Relaxed structures: amorphous Hf72Si19Zr9 oxynitride with 50% N

A learned potential made each cell by melting and quenching, and DFT then relaxed it at 0 K.

A cell of the glass, with its volume free (Hf29N32O32Si7Zr4), relaxed in r2SCAN+rVV10:
104
Lattice="10.9674 0 0 0 10.9674 0 0 0 10.9674" pbc="T T T"
N 9.59 0.72 0.126
N 1.671 4.978 0.145
Hf 5.917 8.368 0.104
O 7.645 2.749 0.344
N 4.907 4.103 0.274
Hf 9.854 2.848 0.427
Si 5.768 5.614 0.425
Hf 7.411 0.684 0.453
Hf 10.538 5.978 0.547
Zr 9.492 9.401 0.479
O 2.285 9.947 0.61
N 4.632 6.886 0.733
N 3.139 1.579 0.868
N 9.268 7.506 1.045
Hf 2.839 3.649 1.146
Hf 2.576 6.685 1.121
N 4.806 10.003 1.369
N 0.663 2.553 1.544
Hf 1.237 0.458 1.645
N 9.423 4.679 1.832
Si 3.245 9.542 1.935
N 6.511 5.358 2.013
O 0.751 7 1.998
O 8.204 10.371 2.036
N 6.277 1.204 2.082
N 6.686 8.118 2.116
O 10.819 9.889 2.055
Hf 6.944 3.235 2.272
O 3.432 5.234 2.484
Hf 8.192 6.623 2.53
Zr 4.215 1.313 2.787
Hf 5.072 6.977 2.835
N 3.218 8.086 2.782
Hf 6.36 10.037 3.049
N 2.605 10.711 3.063
N 8.692 2.47 3.186
Si 0.953 2.659 3.234
N 2.657 2.855 3.363
Si 9.525 3.981 3.383
Hf 9.204 0.449 3.465
Zr 0.102 8.246 3.542
O 0.35 1.099 3.629
O 5.466 2.926 3.772
N 0.068 3.787 4.121
N 9.15 7.775 4.102
N 4.931 0.152 4.333
Hf 3.962 4.251 4.317
O 8.644 5.067 4.268
O 5.463 8.544 4.374
O 5.203 5.884 4.55
Hf 3.588 9.545 4.732
O 10.148 10.039 4.704
N 7.633 10.901 4.756
O 0.375 6.61 4.966
O 1.51 8.86 4.998
Hf 6.224 1.418 5.408
Hf 0.885 0.01 5.613
Hf 8.46 9.033 5.7
N 2.75 5.209 5.765
Hf 9.478 6.201 5.77
O 7.566 7.108 5.78
Hf 1.113 3.867 5.911
O 4.095 3.03 6.059
O 7 3.196 6.09
Hf 5.578 7.231 6.071
N 1.318 1.887 6.15
Hf 1.893 7.091 6.226
N 2.886 10.704 6.349
N 3.715 8.096 6.437
O 10.876 4.978 7.037
O 5.52 0.651 7.111
N 9.552 7.967 7.209
Hf 3.067 1.661 7.263
Si 7.032 4.304 7.258
O 8.361 5.298 7.309
N 10.784 10.574 7.308
N 5.761 5.54 7.394
N 6.743 8.686 7.488
Hf 3.777 4.643 7.567
O 2.017 3.52 7.947
N 1.353 8.378 7.956
Si 10.688 9.007 7.962
Hf 3.182 9.47 7.952
O 2.397 6.073 8.266
Hf 7.6 6.982 8.316
O 8.211 0.566 8.386
Hf 6.508 10.524 8.471
O 4.335 2.944 8.569
O 7.206 3.556 8.675
O 2.823 0.347 8.902
Hf 10.06 0.669 8.971
Hf 0.485 4.504 9.032
Si 1.509 7.171 9.191
O 10.834 2.465 9.422
O 4.771 9.413 9.388
N 0.025 6.53 9.528
O 10.306 9.486 9.539
Hf 5.83 2.919 9.861
N 5.831 0.884 10.077
O 9.814 4.481 10.243
N 6.73 6.571 10.181
O 2.436 7.734 10.356
O 7.501 9.682 10.489
Zr 3.949 0.182 10.627

A cell of the glass, with its volume free (Hf27N30O31Si7Zr4), relaxed in r2SCAN+rVV10:
99
Lattice="10.638 0 0 0 10.638 0 0 0 10.638" pbc="T T T"
O 8.474 7.947 0.172
Si 6.815 0.17 0.412
N 0.782 0.333 0.395
Hf 2.299 9.388 0.543
N 8.535 0.032 0.662
N 6.325 9.172 0.785
N 3.108 2.647 0.852
Si 2.913 4.354 1.138
O 6.9 4.494 1.104
N 6.288 1.583 1.237
O 3.595 7.654 1.19
Si 5.729 5.644 1.303
N 8.985 2.824 1.381
Zr 9.999 1.072 1.842
O 0.989 8.359 1.81
N 3.637 10.277 1.759
N 4.295 5.019 1.983
Hf 0.211 6.516 1.96
Hf 8.138 9.083 2.044
N 1.609 4.847 2.262
O 6.354 6.804 2.294
Hf 2.788 1.349 2.429
Hf 5.032 8.859 2.365
Hf 7.24 2.979 2.556
O 9.235 7.573 2.72
O 0.934 1.863 2.968
N 9.438 10.312 3.363
Zr 0.143 3.658 3.48
O 9.651 5.354 3.472
Hf 3.067 5.933 3.468
O 3.999 2.195 3.604
N 6.768 9.103 3.588
O 3.691 7.849 3.695
O 8.976 2.595 3.785
Hf 7.765 6.519 3.936
O 6.992 4.581 3.957
O 1.082 6.934 4.103
Hf 0.022 8.798 4.174
O 6.604 1.853 4.367
N 1.808 9.943 4.435
O 4.447 9.945 4.671
Si 3.115 8.958 4.773
Hf 8.499 0.948 4.879
N 3.652 5.256 5.185
Hf 4.703 1.455 5.297
O 6.248 7.038 5.264
N 9.119 7.505 5.277
N 0.794 4.062 5.367
Hf 10.553 5.955 5.589
Hf 6.208 9.148 5.602
O 10.295 1.416 5.765
Hf 6.865 3.761 5.84
O 2.765 1.779 5.995
O 3.137 7.931 6.131
N 8.785 4.916 6.25
N 7.945 10.049 6.201
Hf 1.292 0.365 6.251
O 4.951 3.17 6.304
N 0.306 9.098 6.396
Hf 2.738 3.794 6.453
Hf 4.757 6.464 6.501
N 7.943 2.242 6.631
N 5.447 0.214 6.83
Zr 9.935 3.143 6.973
Hf 9.109 8.564 7.029
O 0.768 6.331 7.443
O 2.624 10.005 7.406
N 6.414 5.146 7.536
O 3.59 5.334 7.726
Hf 1.698 8.155 7.712
N 5.604 8.213 7.746
Hf 7.251 0.664 7.806
Si 8.145 5.4 7.808
N 1.234 3.373 7.922
O 0.553 0.757 8.303
Hf 4.407 9.902 8.334
N 8.439 6.975 8.468
O 8.204 9.615 8.706
N 9.161 4.357 8.772
O 3.716 2.829 8.892
Hf 4.931 4.547 8.972
O 8.741 1.56 9.119
O 10.541 8.529 9.085
Hf 0.793 4.849 9.345
N 3.011 8.139 9.399
N 5.977 0.187 9.513
Hf 1.8 1.952 9.512
Hf 6.737 8.099 9.521
O 6.176 3.064 9.551
Hf 9.889 10.54 9.636
O 3.254 0.364 9.769
Si 9.554 7.305 9.786
Zr 8.186 3.209 10.204
N 2.815 5.306 10.294
N 5.384 6.33 10.292
Hf 4.739 1.76 10.403
Si 3.64 6.847 10.387
O 0.679 3.287 10.492
N 10.506 6.237 10.612

A cell of the glass, with its volume free (Hf27N30O29Si7Zr3), relaxed in r2SCAN+rVV10:
96
Lattice="10.6312 0 0 0 10.6312 0 0 0 10.6312" pbc="T T T"
N 8.486 5.743 0.128
Si 0.074 1.19 0.167
N 0.656 5.422 0.256
Hf 2.466 10.054 0.331
O 0.121 2.815 0.424
Si 8.163 10.289 0.375
O 3.002 3.298 0.73
N 5.902 7.99 0.842
Si 6.801 2.077 0.919
N 3.481 6.303 0.92
N 8.901 8.845 0.877
N 1.557 8.31 0.975
N 7.986 3.303 1.087
Hf 4.478 4.411 1.355
O 0.418 0.304 1.529
N 7.143 0.43 1.542
Hf 9.729 4.397 1.538
Si 4.747 7.104 1.73
Hf 7.948 7.169 1.704
Hf 5.284 9.847 1.841
O 3.395 0.112 2.05
N 5.649 2.731 2.111
Hf 1.668 6.152 2.082
N 9.94 6.848 2.244
Zr 10.604 8.804 2.313
O 5.587 5.916 2.53
O 4.166 8.234 2.811
N 0.598 4.508 3.032
Hf 3.984 1.804 3.125
O 8.483 5.133 3.108
O 9.031 2.062 3.171
O 1.921 2.204 3.253
Hf 7.362 3.484 3.278
N 3.38 4.504 3.347
O 7.233 8.281 3.347
O 5.474 0.286 3.591
Hf 0.168 1.125 3.585
Hf 7.703 0.423 3.732
Si 1.896 3.773 3.816
N 1.299 7.166 3.797
O 1.322 9.974 3.776
N 9.424 10.001 3.987
Hf 10.148 6.045 4.242
Hf 2.628 8.571 4.273
O 6.385 4.464 4.725
O 7.215 2.099 4.828
Hf 4.609 5.439 4.885
N 4.1 2.025 5.063
Hf 7.644 8.306 5.293
O 1.693 3.713 5.44
O 4.096 9.389 5.424
O 7.02 10.167 5.512
N 0.173 1.266 5.599
N 9.504 7.502 5.643
O 3.487 6.955 5.656
Hf 5.114 0.41 5.841
N 9.656 4.704 5.803
O 6.162 6.894 5.763
Hf 10.534 9.835 5.866
O 1.694 8.908 6.278
Hf 6.709 3.303 6.461
N 4.551 4.291 6.609
Hf 3.036 2.757 6.698
Hf 10.322 2.955 6.668
Hf 3.483 8.443 7.103
Hf 9.19 6.057 7.21
O 3.462 0.868 7.305
N 6.109 1.509 7.347
Si 6.439 6.638 7.375
N 9.315 10.123 7.466
N 8.474 2.766 7.653
N 7.681 7.683 7.748
N 6.998 5.085 7.773
O 5.053 9.644 7.765
O 1.234 2.922 7.943
O 5.012 6.997 8.193
Hf 7.957 0.959 8.32
Hf 4.479 4.888 8.592
O 3.728 2.959 8.828
O 9.694 4.69 8.793
Zr 4.787 1.137 8.903
N 2.587 5.403 8.892
N 10.455 7.19 8.894
Hf 9.017 8.777 8.884
O 2.815 8.647 9.107
Hf 5.609 8.725 9.513
Hf 7.625 4.029 9.62
N 7.271 9.814 9.587
Zr 1.757 3.652 9.799
N 6.555 2.071 9.866
Si 9.951 5.905 9.905
Hf 1.849 7.046 9.852
O 1.492 0.901 9.981
N 9.267 0.65 10.139
O 5.662 4.678 10.266
N 4.554 10.254 10.488

A cell of the glass, with its volume free (Hf27N30O31Si8Zr3), relaxed in r2SCAN+rVV10:
99
Lattice="10.6172 0 0 0 10.6172 0 0 0 10.6172" pbc="T T T"
N 6.37 3.094 0.023
N 0.117 0.338 0.302
Hf 7.835 7.403 0.341
N 4.651 0.148 0.404
Si 6.095 9.921 0.516
O 9.728 4.276 0.584
N 1.288 6.168 0.555
N 4.098 6.549 0.637
Hf 0.227 2.365 0.778
O 9.012 9.053 0.938
Hf 5.174 1.989 1.299
N 6.741 5.682 1.317
Hf 1.606 10.102 1.278
O 6.972 0.397 1.372
O 2.087 1.459 1.386
O 6.254 8.571 1.391
Hf 7.906 3.74 1.549
N 8.973 1.863 1.639
Hf 2.864 5.205 1.641
N 4.098 3.622 1.755
O 1.141 3.599 2.191
Hf 10.488 5.473 2.153
N 9.036 6.949 2.324
Hf 5.383 7.05 2.266
Si 9.609 8.532 2.376
N 0.644 8.793 2.679
N 6.524 2.683 2.808
O 3.881 8.673 2.795
Zr 7.771 1.157 3.275
O 4.186 1.503 3.275
Hf 2.112 2.035 3.301
N 9.061 4.32 3.294
N 1.579 5.949 3.276
O 4.199 5.84 3.431
O 8.953 9.643 3.495
O 2.206 10.549 3.568
Hf 4.868 3.629 3.757
Hf 2.356 7.786 3.878
Hf 8.015 5.959 4.133
N 6.496 7.462 4.077
Hf 4.361 10.237 4.09
O 0.302 1.604 4.213
O 6.397 10.347 4.16
O 2.793 3.657 4.395
Hf 0.249 10.119 4.457
O 6.218 4.866 4.589
Si 1.945 5.045 4.707
O 9.148 7.322 5.104
Zr 9.659 3.468 5.208
Hf 7.682 8.863 5.246
O 7.959 1.993 5.321
O 4.076 8.49 5.327
Hf 5.084 6.641 5.417
N 1.268 8.529 5.451
O 5.052 2.58 5.562
N 0.542 4.801 5.585
N 2.782 6.233 5.613
O 3.493 0.263 5.861
N 8.307 4.841 6.025
N 9.455 10.108 6.027
Hf 0.387 6.798 6.32
Hf 6.556 3.75 6.43
O 6.701 7.392 6.73
O 5.019 5.114 6.756
O 6.892 9.904 6.846
O 10.013 2.188 6.986
Hf 2.876 9.055 6.995
Hf 8.201 0.891 7.171
Hf 4.325 1.542 7.187
O 2.931 3.134 7.408
O 9.718 7.883 7.497
Si 10.15 9.466 7.491
Hf 3.166 5.453 7.562
N 6.345 1.961 7.802
O 1.128 9.713 7.75
Zr 8.038 6.049 7.997
N 3.916 7.454 8.112
O 9.623 4.491 8.198
N 1.377 6.411 8.207
Hf 5.897 8.666 8.239
N 4.339 10.174 8.193
Si 10.009 2.922 8.435
N 6.852 4.445 8.495
O 9.278 10.32 8.575
Si 2.554 3.076 9.042
Si 7.058 2.861 9.106
N 8.65 2.14 9.2
O 3.21 1.543 9.28
N 0.851 3.094 9.386
O 6.435 6.883 9.389
N 3.432 4.46 9.564
Hf 0.148 5.478 9.614
N 9.101 6.598 9.677
Si 3.623 10.532 9.7
N 6.994 9.525 9.768
Hf 2.683 7.305 9.924
Hf 5.487 5.115 10.249
N 2.54 9.314 10.231
Hf 8.756 0.267 10.575

A cell of the glass, with its volume free (Hf29N32O32Si7Zr4), relaxed in r2SCAN+rVV10:
104
Lattice="11.0439 0 0 0 11.0439 0 0 0 11.0439" pbc="T T T"
Zr 1.05 10.246 0.047
N 3.103 10.418 0.014
N 0.154 5.633 0.194
O 1.878 1.9 0.401
Hf 6.836 4.104 0.425
N 4.48 7.732 0.435
Hf 8.568 9.703 0.365
Hf 1.077 3.722 0.565
O 10.346 0.335 0.763
Hf 4.087 5.862 1.034
O 6.862 8.748 1.042
Hf 3.703 1.187 1.184
Hf 0.125 7.447 1.256
N 9.215 7.793 1.544
O 7.651 2.713 1.555
N 6.115 5.789 1.674
N 5.365 0.212 1.899
O 4.335 3.043 1.86
Hf 4.931 9.245 1.862
N 0.811 9.586 2.017
Hf 7.107 1.035 2.429
N 8.342 10.451 2.424
O 1.246 3.851 2.736
O 2.345 0.733 2.807
O 1.074 6.565 2.774
Hf 10.314 10.787 2.824
N 3.525 5.305 3.003
Hf 8.073 8.367 3.042
N 3.311 9.098 3.139
Si 2.01 10.132 3.159
Si 4.227 3.755 3.327
Si 1.852 5.301 3.39
N 5.903 8.256 3.446
O 10.433 1.611 3.623
Hf 5.961 6.122 3.735
N 5.767 4.045 3.937
O 9.791 8.988 4.028
Hf 1.364 2.006 4.322
O 3.325 2.914 4.445
O 7.818 6.624 4.383
N 7.251 1.576 4.489
N 1.081 10.605 4.592
Hf 4.398 8.607 4.831
Si 6.695 3.146 4.953
O 1.718 5.237 5.026
N 4.52 10.65 5.187
Hf 9.348 2.143 5.315
O 4.614 6.533 5.328
O 8.115 3.873 5.469
N 10.999 3.314 5.685
Zr 10.683 9.503 5.67
O 10.426 6.129 5.786
N 9.563 0.106 5.919
Si 0.434 4.931 5.999
O 2.559 8.694 5.953
Hf 5.899 0.703 6.117
N 1.847 1.668 6.294
Hf 8.505 6.267 6.297
Hf 2.875 10.876 6.304
N 5.889 2.809 6.422
Zr 3.657 2.88 6.713
O 5.449 8.452 6.749
O 6.686 5.59 7.104
N 8.569 8.173 7.096
Hf 4.847 6.462 7.334
Si 8.816 0.361 7.43
O 0.481 8.638 7.43
N 4.265 1.043 7.484
Si 2.143 8.514 7.523
O 0.952 4.766 7.581
N 7.14 11.025 7.61
N 9.102 2.042 7.717
Hf 0.602 2.727 7.805
Hf 7.375 3.657 7.763
O 4.231 4.583 7.816
O 9.004 4.905 7.884
Hf 6.792 8.955 8.095
N 2.654 9.967 8.243
N 2.932 7.235 8.308
N 2.498 2.805 8.602
O 9.609 10.544 8.591
Hf 9.859 8.435 8.696
O 10.712 6.67 8.939
O 5.677 7.408 9.056
Hf 2.882 0.846 9.238
O 0.713 0.675 9.403
Hf 6.251 0.916 9.54
N 6.523 3.071 9.487
O 5.468 10.001 9.452
Hf 1.566 6.244 9.64
Hf 4.143 3.668 9.665
Hf 9.739 5.063 9.818
O 8.01 8.417 9.778
Zr 3.835 8.783 9.817
Hf 9.83 1.264 10.005
N 10.63 3.173 10.031
N 4.435 1.699 10.337
O 5.248 5.188 10.509
N 7.911 0.475 10.603
O 10.442 9.028 10.611
N 8.021 5.483 10.701
O 1.687 7.962 10.699
N 2.675 4.797 10.777
Hf 6.634 7.052 10.91
